Relaxed structures from a DFT study of one Mo atom on free-standing monolayer 1H-WSe2 with a vacancy of one W and all its six Se neighbours

They can include metastable forms and reference structures, such as a clean host or a free molecule. Learned potentials proposed many of the starting structures, and made any amorphous part.

A slab (MoSe48W26, net moment 2 μB), relaxed in r2SCAN+rVV10:
75
Lattice="14.8463 8.5715 0 -14.8463 8.5715 0 0 0 17" pbc="T T F"
Se 4.941 4.737 6.647
Se -8.274 10.485 6.647
Se -3.024 1.766 6.671
Se 1.588 4.571 6.711
Se -4.907 4.724 6.702
Se -1.597 4.664 6.681
Se -8.262 4.786 6.703
Se 8.287 4.786 6.681
Se -6.635 7.636 6.708
Se -3.278 7.622 6.695
Se 0.012 7.597 6.703
Se 3.294 7.581 6.708
Se 6.647 7.635 6.685
Se -10.094 7.663 6.711
Se 10.075 7.67 6.693
Se -4.912 10.513 6.685
Se -1.594 10.544 6.7
Se 1.636 10.534 6.702
Se 4.96 10.495 6.695
Se 8.333 10.493 6.7
Se 3.24 13.431 6.681
Se -3.168 13.465 6.693
Se 0.017 13.643 6.671
Se 2.985 1.724 6.849
W -1.387 2.743 8.313
W -4.806 2.8 8.343
W 4.927 2.846 8.269
W 3.284 5.612 8.339
W -3.263 5.687 8.345
W 6.608 5.714 8.335
W 9.976 5.761 8.332
W 11.867 8.442 8.329
W -8.345 8.612 8.339
W -4.941 8.595 8.347
W 4.972 8.568 8.347
W 8.333 8.584 8.339
W -6.595 11.44 8.335
W -3.247 11.499 8.339
W 3.292 11.477 8.345
W 0.021 11.584 8.343
W -1.603 14.632 8.328
W 1.682 14.573 8.313
W 1.236 2.641 8.414
W 0.016 5.648 8.36
W -6.589 5.709 8.353
W -9.947 5.763 8.36
W -11.941 8.322 8.414
W -1.625 8.598 8.354
W 1.648 8.585 8.353
W 6.632 11.44 8.354
Mo 0.21 0.124 8.788
Se -2.965 1.739 10.001
Se -1.604 4.632 9.987
Se 1.618 4.561 10.01
Se -4.901 4.719 9.996
Se 4.936 4.697 9.976
Se -8.261 4.785 10.01
Se 8.295 4.791 9.982
Se -6.639 7.648 9.988
Se -3.282 7.619 10.004
Se 0.012 7.599 10.01
Se 3.302 7.572 9.988
Se 6.651 7.625 9.996
Se -10.087 7.694 10.01
Se 10.085 7.669 9.967
Se -8.312 10.5 9.976
Se -4.918 10.522 9.996
Se 1.635 10.541 9.996
Se 4.956 10.494 10.004
Se 8.342 10.481 9.996
Se -1.6 10.558 9.996
Se 3.209 13.44 9.987
Se -3.163 13.474 9.967
Se 0.023 13.709 10.001
Se 1.843 1.065 10.353

A slab (MoSe48W26), relaxed in r2SCAN+rVV10:
75
Lattice="14.8463 8.5715 0 -14.8463 8.5715 0 0 0 17" pbc="T T F"
Se -1.583 4.607 6.732
Se 1.59 4.607 6.732
Se -8.283 4.832 6.71
Se -4.933 4.778 6.666
Se 4.939 4.777 6.666
Se 8.289 4.832 6.71
Se -3.272 7.621 6.732
Se 0.003 7.599 6.744
Se 3.278 7.621 6.732
Se -10.093 7.711 6.715
Se -6.638 7.682 6.713
Se 6.644 7.682 6.713
Se 10.099 7.711 6.715
Se -8.264 10.535 6.659
Se -4.911 10.544 6.707
Se 4.917 10.544 6.707
Se 8.27 10.535 6.659
Se -1.597 10.574 6.737
Se 1.604 10.574 6.737
Se -3.201 13.501 6.691
Se 3.208 13.501 6.691
Se 0.003 13.7 6.68
Se -3.011 1.749 6.8
Se 3.018 1.749 6.8
W -4.926 2.88 8.285
W 4.932 2.88 8.285
W -8.339 8.665 8.347
W 8.345 8.665 8.347
W -1.65 14.681 8.323
W 1.656 14.681 8.323
W -1.293 2.628 8.384
W 1.299 2.628 8.384
W -3.277 5.649 8.361
W 0.003 5.638 8.401
W 3.284 5.649 8.361
W -9.959 5.818 8.365
W -6.599 5.753 8.356
W 6.605 5.753 8.356
W 9.966 5.818 8.365
W -11.94 8.389 8.406
W 11.946 8.389 8.406
W -4.947 8.618 8.365
W -1.627 8.611 8.386
W 1.633 8.611 8.386
W 4.953 8.618 8.365
W -6.594 11.482 8.358
W -3.255 11.532 8.362
W 3.262 11.532 8.362
W 6.6 11.482 8.358
W 0.003 11.635 8.382
Mo 0.003 0.119 8.908
Se -1.625 4.548 10.01
Se 1.632 4.548 10.01
Se -4.932 4.733 9.995
Se 4.938 4.733 9.995
Se -8.284 4.835 10.009
Se 8.291 4.835 10.009
Se -3.291 7.608 10.013
Se 0.003 7.599 10.043
Se 3.297 7.608 10.013
Se -6.649 7.684 9.999
Se 6.655 7.684 9.999
Se -10.096 7.758 10.001
Se 10.102 7.758 10.001
Se -8.309 10.542 9.996
Se -4.921 10.548 10.016
Se 4.927 10.548 10.016
Se 8.315 10.542 9.996
Se -1.612 10.584 10.021
Se 1.619 10.584 10.021
Se -3.171 13.513 9.98
Se 3.177 13.513 9.98
Se 0.003 13.827 10.028
Se -1.866 1.105 10.341
Se 1.873 1.105 10.341

A slab (MoSe48W26), relaxed in r2SCAN+rVV10:
75
Lattice="14.8463 8.5715 0 -14.8463 8.5715 0 0 0 17" pbc="T T F"
Se 1.597 4.702 6.833
Se -1.574 4.782 6.769
Se 9.916 7.541 6.769
Se -10.011 7.62 6.835
Se -6.609 7.586 6.846
Se -3.287 7.63 6.848
Se 3.278 7.635 6.843
Se 6.595 7.601 6.848
Se 0.011 7.686 6.841
Se -4.974 10.485 6.843
Se 4.971 10.501 6.846
Se -6.652 13.288 6.841
Se 6.623 13.318 6.849
Se -3.273 13.408 6.834
Se 3.239 13.429 6.835
Se -2.714 1.566 6.885
Se 2.923 1.718 6.874
Se -4.844 4.642 6.869
Se 4.871 4.687 6.853
Se -8.373 10.442 6.854
Se 8.404 10.443 6.869
Se -1.625 10.579 6.853
Se 1.616 10.599 6.854
Se -0.027 13.747 6.874
W -4.689 2.706 8.5
W 4.761 2.765 8.5
W 1.311 2.86 8.5
W -1.334 3.026 8.5
W -6.546 5.662 8.5
W -3.234 5.688 8.5
W 0.013 5.749 8.5
W 3.252 5.697 8.5
W 6.547 5.674 8.5
W 11.556 8.213 8.5
W -11.74 8.338 8.5
W -8.305 8.536 8.5
W 8.303 8.526 8.5
W -4.96 8.57 8.5
W -1.641 8.634 8.5
W 4.943 8.58 8.5
W 1.646 8.651 8.5
Mo 13.966 9.076 8.5
W -6.67 11.39 8.5
W 6.669 11.407 8.5
W -3.309 11.476 8.5
W 3.3 11.494 8.5
W -0.014 11.633 8.5
W -4.973 14.255 8.5
W 4.926 14.297 8.5
W -1.819 14.578 8.5
W 1.753 14.568 8.5
Se -2.714 1.566 10.115
Se 2.923 1.718 10.126
Se -4.844 4.641 10.131
Se 4.871 4.687 10.147
Se -8.373 10.442 10.146
Se 8.404 10.443 10.131
Se -1.625 10.579 10.147
Se 1.616 10.599 10.147
Se -0.028 13.747 10.126
Se 1.597 4.702 10.166
Se -1.574 4.782 10.231
Se 9.917 7.541 10.231
Se -10.01 7.62 10.165
Se -6.609 7.586 10.154
Se -3.287 7.63 10.152
Se 3.278 7.635 10.157
Se 6.595 7.601 10.152
Se 0.011 7.686 10.159
Se -4.974 10.485 10.157
Se 4.971 10.5 10.154
Se -6.651 13.288 10.159
Se 6.623 13.318 10.152
Se -3.273 13.409 10.166
Se 3.239 13.429 10.165

A slab (MoSe48W26, net moment 2 μB), relaxed in r2SCAN+rVV10:
75
Lattice="14.8463 8.5715 0 -14.8463 8.5715 0 0 0 17" pbc="T T F"
Se -12.99 9.633 6.648
Se -2.956 1.734 6.998
Se -1.594 4.626 7.012
Se 1.628 4.555 6.989
Se -4.892 4.714 7.003
Se 4.945 4.691 7.022
Se -8.251 4.779 6.989
Se -6.63 7.642 7.011
Se -3.272 7.614 6.995
Se 0.022 7.593 6.989
Se 3.311 7.566 7.011
Se 6.661 7.619 7.003
Se -10.079 7.689 6.989
Se 10.094 7.663 7.031
Se -8.303 10.494 7.022
Se -4.909 10.515 7.003
Se 1.645 10.535 7.003
Se 4.966 10.488 6.995
Se 8.351 10.475 7.002
Se -1.59 10.552 7.002
Se -6.543 13.356 7.016
Se 3.218 13.435 7.012
Se -3.154 13.467 7.031
Se 0.032 13.701 6.998
Mo -14.63 8.687 8.207
W 1.247 2.636 8.586
W 0.026 5.642 8.639
W -6.579 5.703 8.646
W -9.938 5.758 8.639
W -11.931 8.319 8.586
W -1.615 8.592 8.645
W 1.657 8.579 8.646
W 6.641 11.434 8.645
W -1.377 2.736 8.685
W -4.796 2.795 8.655
W 3.293 5.605 8.66
W -3.253 5.681 8.653
W 6.617 5.708 8.664
W 11.877 8.436 8.669
W -8.337 8.606 8.66
W -4.932 8.59 8.652
W 4.981 8.562 8.652
W 8.343 8.578 8.659
W -9.91 11.412 8.73
W -6.586 11.433 8.664
W -3.237 11.493 8.659
W 3.302 11.471 8.653
W 0.031 11.578 8.655
W -4.862 14.326 8.667
W -1.593 14.625 8.669
W 1.689 14.568 8.685
Se -11.851 10.291 10.153
Se -3.015 1.76 10.327
Se 1.598 4.566 10.289
Se -4.897 4.718 10.297
Se -1.587 4.658 10.317
Se -8.253 4.78 10.295
Se -6.626 7.63 10.291
Se -3.269 7.616 10.303
Se 0.022 7.591 10.295
Se 3.303 7.575 10.291
Se 6.656 7.629 10.314
Se -10.084 7.658 10.289
Se 10.085 7.664 10.305
Se -4.903 10.507 10.314
Se -1.584 10.539 10.299
Se 1.646 10.528 10.297
Se 4.97 10.489 10.303
Se 8.343 10.487 10.299
Se -6.55 13.352 10.318
Se 3.249 13.425 10.317
Se -3.158 13.459 10.305
Se 0.026 13.638 10.327
Se 4.951 4.731 10.352
Se -8.265 10.479 10.352

A slab (MoSe48W26, net moment 2 μB), relaxed in r2SCAN+rVV10:
75
Lattice="14.8463 8.5715 0 -14.8463 8.5715 0 0 0 17" pbc="T T F"
Se -4.956 4.742 6.647
Se 8.26 10.49 6.647
Se 3.01 1.772 6.672
Se -1.603 4.578 6.711
Se 1.582 4.669 6.682
Se 4.892 4.729 6.702
Se -8.302 4.792 6.682
Se 8.247 4.791 6.703
Se -6.662 7.64 6.685
Se -3.308 7.587 6.708
Se -0.027 7.603 6.703
Se 3.264 7.628 6.696
Se 6.621 7.641 6.708
Se -10.09 7.675 6.693
Se 10.079 7.668 6.711
Se -8.349 10.498 6.7
Se -4.975 10.501 6.696
Se -1.651 10.54 6.702
Se 4.898 10.519 6.685
Se 1.579 10.551 6.701
Se -3.254 13.436 6.682
Se 3.153 13.471 6.693
Se -0.031 13.65 6.672
Se 11.846 10.302 6.85
W 1.372 2.748 8.313
W 4.791 2.806 8.344
W -4.942 2.852 8.269
W -3.299 5.618 8.339
W -6.623 5.72 8.336
W 3.248 5.692 8.345
W -9.991 5.767 8.332
W -11.883 8.448 8.329
W -8.348 8.589 8.34
W -4.987 8.574 8.348
W 4.927 8.601 8.347
W 8.331 8.617 8.339
W 6.58 11.445 8.336
W -3.307 11.482 8.346
W 3.232 11.505 8.34
W -0.036 11.589 8.344
W -1.695 14.579 8.314
W 1.588 14.636 8.33
W -1.251 2.648 8.414
W -0.03 5.654 8.36
W 6.574 5.714 8.353
W 9.933 5.768 8.36
W 11.926 8.329 8.415
W -1.662 8.591 8.353
W 1.61 8.603 8.354
W -6.647 11.445 8.354
Mo -0.223 0.13 8.794
Se 2.951 1.745 10.002
Se -1.633 4.567 10.01
Se 1.589 4.638 9.987
Se -4.95 4.703 9.977
Se 4.887 4.725 9.996
Se -8.309 4.796 9.983
Se 8.246 4.79 10.01
Se -6.666 7.631 9.996
Se -3.317 7.577 9.988
Se -0.027 7.604 10.01
Se 3.267 7.625 10.004
Se -10.1 7.675 9.968
Se 6.624 7.653 9.988
Se 10.073 7.7 10.01
Se -8.356 10.486 9.997
Se -4.971 10.499 10.004
Se -1.65 10.546 9.996
Se 4.903 10.527 9.996
Se 8.297 10.505 9.977
Se 1.585 10.563 9.997
Se -3.223 13.446 9.987
Se 3.148 13.479 9.968
Se -0.037 13.713 10.002
Se 12.982 9.646 10.353

A slab (Se48W26), relaxed in r2SCAN+rVV10:
74
Lattice="14.8463 8.5715 0 -14.8463 8.5715 0 0 0 17" pbc="T T F"
Se -1.568 4.741 6.798
Se 1.575 4.741 6.798
Se -8.198 4.774 6.827
Se -4.891 4.758 6.802
Se 4.898 4.758 6.802
Se 8.204 4.774 6.827
Se -9.991 7.621 6.791
Se -6.615 7.65 6.829
Se 6.622 7.65 6.829
Se 9.997 7.621 6.791
Se -3.274 7.664 6.83
Se 0.003 7.715 6.831
Se 3.28 7.664 6.83
Se -8.31 10.494 6.801
Se -4.95 10.528 6.83
Se 4.956 10.528 6.83
Se 8.316 10.494 6.801
Se -1.61 10.642 6.844
Se 1.617 10.642 6.844
Se -3.327 13.435 6.782
Se 3.334 13.435 6.782
Se 0.003 13.861 6.915
Se -3.006 1.768 7.066
Se 3.012 1.768 7.066
W -4.872 2.853 8.413
W 4.878 2.853 8.414
W -9.859 5.735 8.497
W -6.548 5.727 8.483
W -3.252 5.715 8.473
W 3.258 5.715 8.473
W 6.554 5.727 8.483
W 9.866 5.735 8.497
W 0.003 5.791 8.503
W -8.314 8.599 8.475
W -4.948 8.611 8.483
W 4.954 8.611 8.483
W 8.32 8.599 8.475
W -1.642 8.687 8.487
W 1.648 8.686 8.487
W -6.643 11.438 8.487
W 6.65 11.438 8.487
W -3.302 11.532 8.492
W 3.309 11.532 8.492
W 0.003 11.666 8.496
W -1.943 14.495 8.51
W 1.949 14.495 8.51
W -1.275 3.011 8.595
W 1.281 3.011 8.595
W -11.649 8.184 8.581
W 11.656 8.184 8.581
Se -1.81 1.054 10.067
Se 1.817 1.054 10.066
Se -4.868 4.72 10.116
Se 4.874 4.72 10.116
Se -8.182 4.768 10.148
Se 8.189 4.768 10.148
Se -6.613 7.653 10.13
Se -3.281 7.659 10.131
Se 0.003 7.737 10.148
Se 3.287 7.659 10.131
Se 6.619 7.653 10.13
Se -8.36 10.494 10.12
Se -4.957 10.521 10.144
Se 4.964 10.521 10.144
Se 8.367 10.494 10.12
Se -1.615 10.632 10.139
Se 1.622 10.633 10.139
Se 0.003 13.83 10.104
Se -1.597 4.791 10.214
Se 1.604 4.791 10.214
Se -9.941 7.619 10.21
Se 9.948 7.619 10.21
Se -3.338 13.422 10.218
Se 3.345 13.422 10.218
